Relaxed point defects in CuBSe2 (I-42d)

Each is one defect in a periodic cell, named by the atoms that it adds and removes. Nearby atoms may have rearranged, and its site needn't be the most stable one. Unless it was free, the lattice is the bulk crystal's, which may come from another functional.

One interstitial H atom (B12Cu12HSe24, charge +1), loosely relaxed in HSE06:
49
Lattice="-7.9309 2.6436 -4.8358 -2.6436 7.9309 4.8358 2.6436 7.9309 -4.8358" pbc="T T T"
Cu -5.27 7.935 -7.261
B -2.575 10.5 -7.195
Cu -5.675 13.499 -6.875
Se -6.584 6.344 -6.048
Se -3.933 9.484 -6.028
Se -6.591 11.559 -6.024
B -5.208 5.339 -4.916
Cu -7.883 7.958 -4.851
Cu -7.881 13.224 -4.867
Cu -2.58 7.914 -4.817
B -5.236 10.555 -4.824
Se -6.198 3.834 -3.733
Se -4.202 6.601 -3.628
Se 1.066 6.593 -3.627
Se -6.307 9.25 -3.621
Se -1.015 9.258 -3.616
Se -4.2 11.901 -3.635
Se -6.317 14.541 -3.626
H -6.827 4.823 -2.77
Cu -2.615 5.269 -2.431
B -5.261 7.93 -2.442
B 0.005 7.906 -2.439
Cu -7.914 10.583 -2.434
Cu -2.62 10.583 -2.421
B -5.248 13.224 -2.439
Se -1.286 1.599 -1.207
Se -3.931 3.686 -1.201
Se -6.561 6.883 -1.179
Se -1.313 6.867 -1.226
Se -9.218 8.996 -1.212
Se -3.941 8.984 -1.222
Se -6.566 12.16 -1.237
Se -1.292 12.171 -1.225
Se -3.929 14.268 -1.212
B -2.616 2.637 -0.004
Cu -5.231 5.282 0.019
B -7.917 7.936 0.006
B -2.618 7.94 -0.024
Cu -5.247 10.575 -0.004
B -2.616 13.205 -0.02
Cu -0.016 15.835 -0.015
Se -1.61 4.041 1.163
Se -3.687 6.651 1.207
Se -6.84 9.245 1.207
Se -1.557 9.261 1.184
Se -3.663 11.889 1.2
B -2.653 5.331 2.4
Cu -5.26 7.945 2.442
B -2.612 10.567 2.391

One interstitial H atom (B12Cu12HSe24, atomic moments summing to 0.8 μB), relaxed in HSE06:
49
Lattice="-7.9309 2.6436 -4.8358 -2.6436 7.9309 4.8358 2.6436 7.9309 -4.8358" pbc="T T T"
Cu -5.209 7.951 -7.309
B -3.084 11.26 -6.665
Se -6.573 6.347 -6.104
H -3.722 12.076 -6.075
Se -3.969 9.568 -5.998
Se -6.597 11.592 -6.047
B -5.287 5.285 -4.869
Cu -7.902 7.897 -4.871
Cu -2.61 7.931 -4.88
Cu -7.909 13.196 -4.853
B -5.336 10.503 -4.79
Cu -2.606 13.238 -4.741
Se -6.293 3.88 -3.757
Se -4.22 6.607 -3.682
Se -6.307 14.493 -3.659
Se 1.058 6.577 -3.642
Se -6.378 9.21 -3.585
Se -1.025 9.224 -3.645
Se -4.26 11.848 -3.587
Cu -7.949 5.193 -2.561
Cu -2.605 5.304 -2.503
B -5.275 7.879 -2.441
B 0.017 7.906 -2.432
Cu -2.626 10.542 -2.438
Cu -7.953 10.566 -2.383
B -5.286 13.19 -2.427
Se -6.578 6.757 -1.302
Se -1.315 1.572 -1.247
Se -3.834 3.758 -1.176
Se -1.297 6.843 -1.236
Se -9.219 8.901 -1.22
Se -3.935 8.942 -1.241
Se -6.59 12.139 -1.203
Se -1.309 12.134 -1.238
Se -3.942 14.26 -1.24
B -7.829 7.83 -0.057
Cu -0.014 15.786 -0.065
B -2.609 2.614 0.005
B -2.614 7.906 -0.04
Cu -5.325 10.459 0
B -2.634 13.192 -0.038
Se -6.911 9.142 1.132
Se -1.565 3.947 1.182
Se -3.642 6.611 1.217
Se -1.572 9.237 1.186
Se -3.694 11.853 1.151
Cu -5.281 7.936 2.35
B -2.617 5.247 2.397
B -2.628 10.565 2.381

One interstitial H atom (B12Cu12HSe24, charge -1), relaxed in HSE06:
49
Lattice="-7.9309 2.6436 -4.8358 -2.6436 7.9309 4.8358 2.6436 7.9309 -4.8358" pbc="T T T"
Cu -5.202 7.944 -7.321
B -3.098 11.261 -6.69
Se -6.57 6.349 -6.114
Se -6.587 11.599 -6.058
H -3.737 12.053 -6.078
Se -3.967 9.558 -6.01
B -5.293 5.285 -4.874
Cu -7.896 7.894 -4.868
Cu -2.602 7.929 -4.885
Cu -7.9 13.197 -4.856
B -5.328 10.498 -4.801
Cu -2.606 13.254 -4.694
Se -6.344 3.94 -3.754
Se -4.216 6.609 -3.688
Se 1.065 6.578 -3.655
Se -6.293 14.478 -3.659
Se -6.372 9.211 -3.584
Se -1.021 9.226 -3.65
Se -4.258 11.846 -3.587
Cu -7.955 5.253 -2.567
Cu -2.613 5.3 -2.493
B -5.272 7.87 -2.435
B 0.027 7.906 -2.439
Cu -2.626 10.538 -2.434
Cu -7.956 10.561 -2.376
B -5.286 13.177 -2.415
Se -6.566 6.749 -1.293
Se -1.298 1.551 -1.244
Se -3.854 3.762 -1.168
Se -1.292 6.847 -1.238
Se -9.2 8.875 -1.221
Se -3.939 8.936 -1.23
Se -6.593 12.135 -1.194
Se -1.305 12.135 -1.242
Se -3.93 14.251 -1.239
B -7.798 7.823 -0.052
B -2.609 2.609 -0.03
B -2.612 7.904 -0.029
Cu -5.335 10.448 0.033
B -2.637 13.182 -0.038
Se -1.58 3.95 1.168
Se -3.641 6.634 1.244
Se -6.962 9.153 1.155
Se -1.563 9.242 1.182
Se -3.695 11.847 1.157
Cu -5.32 7.957 2.317
B -2.614 5.263 2.387
B -2.633 10.557 2.382
Cu -2.618 7.84 4.767
